Relaxed structures: Pm-3m BaSnO3(100) on P-42m AgIn5Se8(001)

4 cells of BaSnO3(100) on 2 of AgIn5Se8(001), with [011] along [010]; the film is strained by −0.4% and −0.4% in the plane and +0.4% along its normal. The learned potential PET-MAD placed the film on the substrate, for up to three pairs of terminations. DFT then relaxed up to 6 Å on each side of the interface, with the rest of the substrate held and the rest of the film rigid, and the same atoms of each slab alone.

The interface (4 Ag, 20 Ba, 20 In, 60 O, 32 Se and 20 Sn atoms), relaxed in r2SCAN+rVV10:
156
Lattice="0 5.8092 0 -11.6184 0 0 0 0 56" pbc="T T F"
Ag -0.003 0.003 6.864
Se -7.252 1.457 7.002
Se -4.375 4.37 6.997
Se -1.731 1.735 7.061
Se -9.887 4.085 7.06
In -5.807 2.91 8.503
In -8.605 0.021 8.559
In -11.617 2.909 8.606
In -3.013 5.795 8.556
Se -10.284 1.287 10.235
Se -1.339 4.527 10.234
Se -4.516 1.35 10.256
Se -7.105 4.465 10.258
In -8.714 2.905 11.568
In -2.905 2.905 11.568
Se -7.115 1.306 12.875
Se -1.306 1.306 12.875
Se -10.313 4.504 12.875
Se -4.504 4.504 12.875
In -8.714 0 14.556
In -2.905 0 14.556
In -5.809 2.905 14.556
In 0 2.905 14.556
Se -10.017 1.601 16.071
Se -4.208 1.601 16.071
Se -7.41 4.208 16.071
Se -1.601 4.208 16.071
Ag -5.809 0 17.434
Ag 0 0 17.434
Se -7.41 1.601 18.798
Se -1.601 1.601 18.798
Se -10.017 4.208 18.798
Se -4.208 4.208 18.798
In -8.714 0 20.313
In -2.905 0 20.313
In -5.809 2.905 20.313
In 0 2.905 20.313
Se -10.313 1.306 21.994
Se -4.504 1.306 21.994
Se -7.115 4.504 21.994
Se -1.306 4.504 21.994
In -8.714 2.905 23.301
In -2.905 2.905 23.301
Se -7.102 1.358 24.643
Se -4.432 4.552 24.62
Se -1.294 1.375 24.665
Se -10.248 4.515 24.672
In -5.689 3.002 26.29
In -8.636 0.104 26.373
In -2.809 0.07 26.367
In -11.546 3.003 26.38
Se -10.569 1.07 27.744
Se -4.726 1.121 27.727
Se -7.568 3.99 27.719
Se -1.846 3.973 27.76
Ag -7.311 1.409 29.012
O -8.69 0.035 30.397
O -5.864 0.014 30.537
O -8.712 2.848 30.528
O -5.885 2.825 30.45
Sn -10.238 1.443 30.555
Sn -4.328 1.443 30.557
O -2.942 2.91 30.645
O -0.033 2.893 30.582
Sn -7.278 4.339 30.559
Sn -1.472 4.35 30.552
O -2.928 5.791 30.571
O -0.013 5.776 30.646
O -10.145 1.424 32.591
Ba -7.284 1.436 32.605
O -4.418 1.438 32.595
Ba -1.478 1.44 32.563
Ba -10.206 4.337 32.559
O -7.298 4.344 32.583
Ba -4.366 4.348 32.559
O -1.481 4.345 32.605
O -0.015 2.893 34.647
Sn -10.191 1.434 34.66
Sn -4.382 1.437 34.66
O -8.732 2.883 34.66
O -5.838 2.891 34.652
O -2.933 2.888 34.661
Sn -7.288 4.341 34.664
Sn -1.478 4.341 34.657
O -8.738 5.789 34.658
O -5.843 5.797 34.659
O -2.94 5.789 34.656
O -0.023 5.794 34.66
O -10.192 1.436 36.72
Ba -7.287 1.436 36.72
O -4.383 1.436 36.72
Ba -1.478 1.436 36.72
Ba -10.192 4.341 36.72
O -7.287 4.341 36.72
Ba -4.383 4.341 36.72
O -1.478 4.341 36.72
Sn -10.192 1.436 38.791
Sn -4.383 1.436 38.791
O -8.74 2.888 38.791
O -5.835 2.888 38.791
O -2.931 2.888 38.791
O -0.026 2.888 38.791
Sn -7.287 4.341 38.791
Sn -1.478 4.341 38.791
O -8.74 5.793 38.791
O -5.835 5.793 38.791
O -2.931 5.793 38.791
O -0.026 5.793 38.791
O -10.192 1.436 40.862
Ba -7.287 1.436 40.862
O -4.383 1.436 40.862
Ba -1.478 1.436 40.862
Ba -10.192 4.341 40.862
O -7.287 4.341 40.862
Ba -4.383 4.341 40.862
O -1.478 4.341 40.862
Sn -10.192 1.436 42.932
Sn -4.383 1.436 42.932
O -8.74 2.888 42.932
O -5.835 2.888 42.932
O -2.931 2.888 42.932
O -0.026 2.888 42.932
Sn -7.287 4.341 42.932
Sn -1.478 4.341 42.932
O -8.74 5.793 42.932
O -5.835 5.793 42.932
O -2.931 5.793 42.932
O -0.026 5.793 42.932
O -10.192 1.435 44.999
Ba -7.289 1.434 44.971
O -4.383 1.435 44.999
Ba -1.479 1.434 44.971
Ba -10.193 4.339 44.971
O -7.287 4.34 44.999
Ba -4.384 4.339 44.971
O -1.478 4.34 44.999
Sn -10.191 1.434 47.075
Sn -4.382 1.434 47.075
O -8.739 2.886 47.053
O -5.835 2.886 47.052
O -2.93 2.886 47.053
O -0.026 2.886 47.052
Sn -7.286 4.339 47.075
Sn -1.477 4.339 47.075
O -8.74 5.79 47.052
O -5.834 5.791 47.053
O -2.931 5.79 47.052
O -0.025 5.791 47.053
Ba -7.285 1.435 49
Ba -1.476 1.435 49
Ba -10.19 4.34 49
Ba -4.381 4.34 49
O -10.191 1.432 49.119
O -4.382 1.432 49.119
O -7.287 4.337 49.119
O -1.478 4.337 49.119

The strained slab of Pm-3m BaSnO3(100) alone (20 Ba, 60 O and 20 Sn atoms), relaxed in r2SCAN+rVV10:
100
Lattice="0 5.8092 0 -11.6184 0 0 0 0 32" pbc="T T F"
Sn -10.195 1.434 6.742
Sn -4.386 1.434 6.742
O -8.742 2.886 6.722
O -5.838 2.886 6.722
O -2.933 2.886 6.722
O -0.029 2.886 6.722
Sn -7.29 4.338 6.742
Sn -1.481 4.338 6.742
O -8.742 5.791 6.722
O -5.838 5.79 6.722
O -2.933 5.791 6.722
O -0.029 5.79 6.722
Ba -7.29 1.434 8.721
Ba -1.481 1.434 8.721
Ba -10.195 4.339 8.721
Ba -4.386 4.339 8.721
O -10.195 1.434 8.765
O -4.386 1.434 8.765
O -7.29 4.339 8.765
O -1.481 4.339 8.765
Sn -10.195 1.435 10.833
Sn -4.386 1.435 10.833
O -8.743 2.887 10.825
O -5.838 2.887 10.825
O -2.934 2.887 10.825
O -0.029 2.887 10.825
Sn -7.291 4.339 10.833
Sn -1.481 4.339 10.833
O -8.743 5.791 10.825
O -5.838 5.791 10.825
O -2.934 5.791 10.825
O -0.029 5.791 10.825
O -10.195 1.435 12.891
Ba -7.291 1.435 12.891
O -4.386 1.435 12.891
Ba -1.482 1.435 12.891
Ba -10.195 4.34 12.891
O -7.291 4.34 12.891
Ba -4.386 4.34 12.891
O -1.482 4.34 12.891
Sn -10.195 1.435 14.962
Sn -4.386 1.435 14.962
O -8.743 2.888 14.962
O -5.839 2.888 14.962
O -2.934 2.888 14.962
O -0.029 2.888 14.962
Sn -7.291 4.34 14.962
Sn -1.482 4.34 14.962
O -8.743 5.792 14.962
O -5.839 5.792 14.962
O -2.934 5.792 14.962
O -0.029 5.792 14.962
O -10.195 1.435 17.032
Ba -7.291 1.435 17.032
O -4.386 1.435 17.032
Ba -1.482 1.435 17.032
Ba -10.195 4.34 17.032
O -7.291 4.34 17.032
Ba -4.386 4.34 17.032
O -1.482 4.34 17.032
Sn -10.195 1.435 19.103
Sn -4.386 1.435 19.103
O -8.743 2.888 19.103
O -5.839 2.888 19.103
O -2.934 2.888 19.103
O -0.029 2.888 19.103
Sn -7.291 4.34 19.103
Sn -1.482 4.34 19.103
O -8.743 5.792 19.103
O -5.839 5.792 19.103
O -2.934 5.792 19.103
O -0.029 5.792 19.103
Ba -7.292 1.434 21.142
Ba -1.483 1.434 21.142
Ba -10.197 4.338 21.142
Ba -4.387 4.338 21.142
O -10.195 1.435 21.17
O -4.386 1.435 21.17
O -7.291 4.34 21.17
O -1.482 4.34 21.17
Sn -10.194 1.434 23.246
Sn -4.385 1.434 23.246
O -8.742 2.886 23.224
O -5.838 2.885 23.223
O -2.933 2.886 23.224
O -0.029 2.885 23.223
Sn -7.29 4.338 23.246
Sn -1.48 4.338 23.246
O -8.743 5.79 23.223
O -5.838 5.79 23.224
O -2.934 5.79 23.223
O -0.028 5.79 23.224
Ba -7.289 1.435 25.171
Ba -1.479 1.435 25.171
Ba -10.193 4.339 25.171
Ba -4.384 4.339 25.171
O -10.195 1.431 25.29
O -4.386 1.431 25.29
O -7.29 4.336 25.29
O -1.481 4.336 25.29

The interface (4 Ag, 20 Ba, 20 In, 60 O, 32 Se and 20 Sn atoms), relaxed in r2SCAN+rVV10:
156
Lattice="0 5.8092 0 -11.6184 0 0 0 0 56" pbc="T T F"
Ag -0.003 0.003 6.585
Se -7.252 1.457 6.723
Se -4.375 4.37 6.718
Se -1.731 1.735 6.782
Se -9.887 4.085 6.781
In -5.807 2.91 8.224
In -8.605 0.021 8.28
In -11.617 2.909 8.327
In -3.013 5.795 8.277
Se -10.284 1.287 9.956
Se -4.516 1.35 9.977
Se -7.105 4.465 9.979
Se -1.339 4.527 9.955
In -8.714 2.905 11.289
In -2.905 2.905 11.289
Se -7.115 1.306 12.596
Se -1.306 1.306 12.596
Se -10.313 4.504 12.596
Se -4.504 4.504 12.596
In -8.714 0 14.277
In -2.905 0 14.277
In -5.809 2.905 14.277
In 0 2.905 14.277
Se -10.017 1.601 15.792
Se -4.208 1.601 15.792
Se -7.41 4.208 15.792
Se -1.601 4.208 15.792
Ag -5.809 0 17.156
Ag 0 0 17.156
Se -7.41 1.601 18.519
Se -1.601 1.601 18.519
Se -10.017 4.208 18.519
Se -4.208 4.208 18.519
In -8.714 0 20.034
In -2.905 0 20.034
In -5.809 2.905 20.034
In 0 2.905 20.034
Se -10.313 1.306 21.715
Se -4.504 1.306 21.715
Se -7.115 4.504 21.715
Se -1.306 4.504 21.715
In -8.714 2.905 23.022
In -2.905 2.905 23.022
Se -10.319 4.471 24.334
Se -4.491 4.519 24.348
Se -7.129 1.303 24.356
Se -1.326 1.333 24.363
In -8.79 0.029 26.011
In -5.826 2.934 25.994
In -2.89 5.795 26.047
In -0.018 2.914 26.069
Se -4.205 1.654 27.529
Se -7.446 4.215 27.518
Se -10.142 1.491 27.558
Se -1.424 4.404 27.567
Ag -6.173 0.387 28.655
O -6.567 0.628 30.762
O -9.427 3.504 30.843
O -3.581 3.5 30.838
Ba -9.485 0.589 30.901
Ba -3.477 0.598 30.927
O -0.71 0.605 30.865
Ba -6.519 3.467 30.933
Ba -0.688 3.498 30.905
O -5.068 4.96 32.843
Sn -6.506 0.591 32.87
Sn -0.691 0.596 32.892
O -10.855 2.043 32.919
O -7.944 2.038 32.872
O -5.064 2.033 32.858
O -2.152 2.047 32.924
Sn -9.41 3.499 32.863
Sn -3.603 3.501 32.858
O -10.859 4.953 32.916
O -7.939 4.952 32.868
O -2.15 4.953 32.922
O -6.501 0.592 34.948
O -9.387 3.501 34.943
O -3.633 3.503 34.94
Ba -9.409 0.595 34.96
Ba -3.601 0.596 34.961
O -0.695 0.596 34.961
Ba -6.506 3.499 34.964
Ba -0.697 3.5 34.958
Sn -6.506 0.595 37.01
Sn -0.697 0.595 37.01
O -10.863 2.047 37.01
O -7.958 2.047 37.01
O -5.053 2.047 37.01
O -2.149 2.047 37.01
Sn -9.41 3.5 37.01
Sn -3.601 3.5 37.01
O -10.863 4.952 37.01
O -7.958 4.952 37.01
O -5.053 4.952 37.01
O -2.149 4.952 37.01
Ba -9.41 0.595 39.081
O -6.506 0.595 39.081
Ba -3.601 0.595 39.081
O -0.697 0.595 39.081
O -9.41 3.5 39.081
Ba -6.506 3.5 39.081
O -3.601 3.5 39.081
Ba -0.697 3.5 39.081
Sn -6.506 0.595 41.151
Sn -0.697 0.595 41.151
O -10.863 2.047 41.151
O -7.958 2.047 41.151
O -5.053 2.047 41.151
O -2.149 2.047 41.151
Sn -9.41 3.5 41.151
Sn -3.601 3.5 41.151
O -10.863 4.952 41.151
O -7.958 4.952 41.151
O -5.053 4.952 41.151
O -2.149 4.952 41.151
Ba -9.41 0.595 43.222
O -6.506 0.595 43.222
Ba -3.601 0.595 43.222
O -0.697 0.595 43.222
O -9.41 3.5 43.222
Ba -6.506 3.5 43.222
O -3.601 3.5 43.222
Ba -0.697 3.5 43.222
Sn -6.504 0.594 45.28
Sn -0.695 0.594 45.28
O -10.86 2.045 45.286
O -7.958 2.046 45.286
O -5.051 2.045 45.286
O -2.148 2.046 45.286
Sn -9.409 3.498 45.28
Sn -3.599 3.498 45.28
O -10.862 4.95 45.286
O -7.956 4.95 45.286
O -5.053 4.95 45.286
O -2.147 4.95 45.286
O -6.504 0.592 47.347
O -0.695 0.592 47.347
O -9.409 3.497 47.347
O -3.599 3.497 47.347
Ba -9.41 0.593 47.399
Ba -3.6 0.593 47.399
Ba -6.505 3.497 47.399
Ba -0.696 3.497 47.399
Sn -6.503 0.593 49.376
Sn -0.694 0.593 49.376
O -10.859 2.044 49.4
O -7.958 2.042 49.399
O -5.05 2.044 49.4
O -2.148 2.042 49.399
Sn -9.407 3.497 49.376
Sn -3.598 3.497 49.376
O -10.862 4.947 49.399
O -7.954 4.948 49.4
O -5.053 4.947 49.399
O -2.145 4.948 49.4

The strained slab of Pm-3m BaSnO3(100) alone (20 Ba, 60 O and 20 Sn atoms), relaxed in r2SCAN+rVV10:
100
Lattice="0 5.8092 0 -11.6184 0 0 0 0 32" pbc="T T F"
O -6.506 0.598 6.713
O -0.697 0.598 6.713
O -9.41 3.503 6.713
O -3.601 3.503 6.713
Ba -9.411 0.599 6.838
Ba -3.601 0.599 6.838
Ba -6.506 3.504 6.838
Ba -0.697 3.504 6.838
Sn -6.506 0.599 8.752
Sn -0.697 0.599 8.752
O -10.863 2.051 8.781
O -7.958 2.051 8.781
O -5.053 2.051 8.781
O -2.149 2.051 8.781
Sn -9.411 3.503 8.752
Sn -3.601 3.503 8.752
O -10.863 4.955 8.781
O -7.958 4.955 8.781
O -5.054 4.955 8.781
O -2.149 4.955 8.781
O -6.506 0.599 10.835
O -0.697 0.599 10.835
O -9.411 3.504 10.835
O -3.602 3.504 10.835
Ba -9.411 0.6 10.854
Ba -3.602 0.6 10.854
Ba -6.506 3.504 10.854
Ba -0.697 3.504 10.854
Sn -6.506 0.6 12.898
Sn -0.697 0.6 12.898
O -10.863 2.052 12.898
O -7.959 2.052 12.898
O -5.054 2.052 12.898
O -2.149 2.052 12.898
Sn -9.411 3.504 12.898
Sn -3.602 3.504 12.898
O -10.863 4.957 12.898
O -7.959 4.957 12.898
O -5.054 4.957 12.898
O -2.149 4.957 12.898
Ba -9.411 0.6 14.969
O -6.506 0.6 14.969
Ba -3.602 0.6 14.969
O -0.697 0.6 14.969
O -9.411 3.504 14.969
Ba -6.506 3.504 14.969
O -3.602 3.504 14.969
Ba -0.697 3.504 14.969
Sn -6.506 0.6 17.039
Sn -0.697 0.6 17.039
O -10.863 2.052 17.039
O -7.959 2.052 17.039
O -5.054 2.052 17.039
O -2.149 2.052 17.039
Sn -9.411 3.504 17.039
Sn -3.602 3.504 17.039
O -10.863 4.957 17.039
O -7.959 4.957 17.039
O -5.054 4.957 17.039
O -2.149 4.957 17.039
Ba -9.411 0.6 19.11
O -6.506 0.6 19.11
Ba -3.602 0.6 19.11
O -0.697 0.6 19.11
O -9.411 3.504 19.11
Ba -6.506 3.504 19.11
O -3.602 3.504 19.11
Ba -0.697 3.504 19.11
Sn -6.505 0.598 21.168
Sn -0.695 0.598 21.168
O -10.861 2.05 21.174
O -7.958 2.051 21.174
O -5.052 2.05 21.174
O -2.149 2.051 21.174
Sn -9.409 3.503 21.168
Sn -3.6 3.503 21.168
O -10.863 4.955 21.174
O -7.956 4.955 21.174
O -5.054 4.955 21.174
O -2.147 4.955 21.174
O -6.505 0.597 23.235
O -0.695 0.597 23.235
O -9.409 3.501 23.235
O -3.6 3.501 23.235
Ba -9.41 0.597 23.287
Ba -3.601 0.597 23.287
Ba -6.506 3.502 23.287
Ba -0.697 3.502 23.287
Sn -6.503 0.598 25.264
Sn -0.694 0.598 25.264
O -10.86 2.048 25.288
O -7.958 2.047 25.287
O -5.05 2.048 25.288
O -2.149 2.047 25.287
Sn -9.408 3.502 25.264
Sn -3.599 3.502 25.264
O -10.863 4.952 25.287
O -7.955 4.953 25.288
O -5.053 4.952 25.287
O -2.146 4.953 25.288
